Relaxed surfaces of HfSc3H8 (I4/mmm)

Miller indices refer to the conventional cell with roughly a = 4.7 Å, c = 9.5 Å. A slab's termination, or an adsorbate's site, needn't be the most stable one. Unless it was free, the lattice is the bulk crystal's, which may come from another functional.

A (112) slab (32 H, 4 Hf and 12 Sc atoms), relaxed in r2SCAN:
48
Lattice="5.7968 0 0 0 6.7078 0 0 0 24.6301" pbc="T T F"
H 3.894 0 7.381
H 1.011 1.752 7.387
H 3.78 3.354 7.388
H 1.011 4.956 7.387
Sc 1.947 0 8.262
Sc 4.828 1.675 8.275
Hf 1.943 3.354 8.319
Sc 4.828 5.033 8.275
H 0.01 0 8.88
H 2.893 1.689 8.864
H 0.016 3.354 8.856
H 2.893 5.019 8.864
H 1.932 3.354 10.247
H 1.908 0 10.264
H 4.844 1.653 10.274
H 4.844 5.054 10.274
Hf 0.003 0 10.961
Sc 2.898 1.669 10.969
Sc 5.786 3.354 10.969
Sc 2.898 5.039 10.969
H 3.894 0 11.629
H 0.949 1.656 11.625
H 0.949 5.052 11.625
H 3.856 3.354 11.673
H 0 0 12.957
H 2.908 1.698 13.005
H 5.759 3.354 13.001
H 2.908 5.01 13.005
Sc 3.867 0 13.661
Sc 0.959 1.685 13.662
Hf 3.854 3.354 13.669
Sc 0.959 5.022 13.662
H 1.924 0 14.383
H 4.809 1.701 14.356
H 1.948 3.354 14.366
H 4.809 5.007 14.356
H 3.84 0 15.775
H 0.963 1.665 15.766
H 3.847 3.354 15.75
H 0.963 5.043 15.766
Hf 1.914 0 16.311
Sc 4.825 1.679 16.355
Sc 1.909 3.354 16.369
Sc 4.825 5.029 16.355
H 0.076 0 17.242
H 2.845 1.602 17.244
H 5.76 3.354 17.249
H 2.845 5.106 17.244

A (111) slab (56 H, 7 Hf and 21 Sc atoms), relaxed in r2SCAN with the first 32 atoms held:
84
Lattice="6.7078 0 0 -3.3539 10.0334 0 0 0 26.0844" pbc="T T F"
Hf 0 8.912 11.05
Sc 3.354 8.912 11.05
H 3.354 5.001 11.419
H -1.655 10.011 11.44
H 1.655 10.011 11.44
H 0 4.986 11.461
Sc -1.677 6.124 11.841
Sc 1.677 6.124 11.841
H 1.655 2.237 12.241
H 5.053 2.237 12.241
H 0 7.261 12.22
H 3.354 7.246 12.262
Hf 0 3.335 12.631
Sc 3.354 3.335 12.631
H 1.655 4.433 13.021
H 5.053 4.433 13.021
H 3.354 9.443 13.042
H 0 9.457 12.999
Sc 1.677 0.546 13.421
Sc 5.031 0.546 13.421
H 0 1.684 13.801
H 3.354 1.669 13.843
H -1.699 6.693 13.822
H 1.699 6.693 13.822
Sc 0 7.791 14.211
Hf 3.354 7.791 14.211
H 0 3.88 14.58
H 3.354 3.865 14.622
H -1.699 8.889 14.601
H 1.699 8.889 14.601
Sc 1.677 5.003 15.002
Sc 5.031 5.003 15.002
H -1.739 8.836 7.332
H 1.739 8.836 7.332
Sc 0 9.944 8.009
H 1.611 1.062 8.112
H 5.097 1.062 8.112
H 0 6.077 8.127
Hf 3.354 9.882 8.09
H 3.354 5.969 8.162
Sc -1.677 7.216 8.728
Sc 1.677 7.216 8.728
H 1.736 3.449 8.941
H 4.972 3.449 8.941
H 0 8.304 9.079
H 3.354 8.278 9.096
Sc 0 4.471 9.527
Hf 3.354 4.488 9.576
H -1.686 5.554 9.847
H 1.686 5.554 9.847
H 0 0.55 9.859
H 3.354 0.555 9.853
Sc 1.683 1.704 10.176
Sc 5.024 1.704 10.176
H 0 2.785 10.642
H 3.354 2.791 10.615
H -1.65 7.796 10.66
H 1.65 7.796 10.66
H 1.697 1.124 15.445
H 5.011 1.124 15.445
H 0 6.139 15.433
H 3.354 6.153 15.396
Sc 0 2.173 15.879
Hf 3.354 2.181 15.866
H 1.692 3.288 16.194
H 5.015 3.288 16.194
H 0 8.335 16.221
H 3.354 8.336 16.191
Sc -1.677 9.446 16.515
Sc 1.677 9.446 16.515
H -1.672 5.639 16.977
H 1.672 5.639 16.977
H 0 0.443 17.096
H 3.354 0.522 17.058
Hf 0 6.665 17.294
Sc 3.354 6.685 17.335
H 3.354 2.792 17.845
H -1.602 7.814 17.928
H 1.602 7.814 17.928
H 0 2.83 17.957
Sc 1.679 3.999 18.017
Sc 5.029 3.999 18.017
H 3.354 5.065 18.737
H 0 5.169 18.699

A (213) slab (48 H, 6 Hf and 18 Sc atoms), relaxed in r2SCAN with the first 29 atoms held:
72
Lattice="5.7968 0 0 1.9405 10.4269 0 0 0 25.9685" pbc="T T F"
H 0.965 3.618 11.02
H 1.949 8.814 10.996
Sc 1.916 1.801 11.224
H 4.807 10.411 11.429
H 3.824 5.215 11.453
Sc 4.814 3.419 11.664
H 5.779 1.614 11.911
H 6.762 6.811 11.888
Hf 1.916 5.037 12.104
H 2.866 3.264 12.321
H 3.85 8.461 12.297
Sc 4.814 6.656 12.544
H 5.805 4.86 12.756
H 6.762 10.09 12.779
Sc 1.916 8.274 12.984
H 1.883 1.261 13.212
H 2.866 6.457 13.189
Sc 4.814 9.892 13.424
H 4.822 2.857 13.648
H 5.779 8.087 13.671
Hf 5.772 1.083 13.864
H 1.909 4.506 14.057
H 2.866 9.737 14.081
Sc 2.874 2.702 14.304
H 3.865 0.906 14.516
H 4.822 6.136 14.539
Sc 5.772 4.32 14.744
H 0.926 2.503 14.949
H 1.883 7.733 14.972
H 2.733 1.68 7.308
H 5.725 2.784 7.79
H 2.948 4.305 8.234
Sc 1.056 1 8.291
H 3.642 9.589 8.401
H 4.859 0.757 8.685
Hf 3.885 2.509 8.703
H 5.809 5.975 8.665
Sc 0.955 4.156 9.099
H 2.887 7.529 9.18
H 1.974 2.417 9.29
Sc 3.863 5.74 9.529
H 5.761 9.08 9.614
H 4.823 3.972 9.655
Sc 6.752 7.348 9.977
H 0.935 0.339 10.15
H 1.936 5.57 10.129
Hf 3.858 9.003 10.28
H 4.801 7.223 10.526
H 3.859 1.987 10.558
Sc 4.77 0.157 10.723
Sc 2.88 5.953 15.156
H 3.834 4.116 15.445
H 4.821 9.313 15.434
Hf 5.816 7.584 15.718
H 5.738 0.542 15.841
H 6.737 5.774 15.821
Sc 2.871 9.186 16.019
H 2.865 2.16 16.319
H 3.87 7.404 16.292
Sc 3.794 0.359 16.456
H 5.73 3.717 16.735
H 6.743 9.036 16.79
Sc 0.926 1.966 16.866
H 2.862 5.336 17.117
H 1.854 0.168 17.301
Hf 3.801 3.608 17.323
Sc 0.96 5.116 17.691
H 5.861 6.954 17.678
H 4.744 1.802 17.776
Sc 3.952 6.601 18.083
H 1.956 3.293 18.164
H 4.866 4.823 18.61
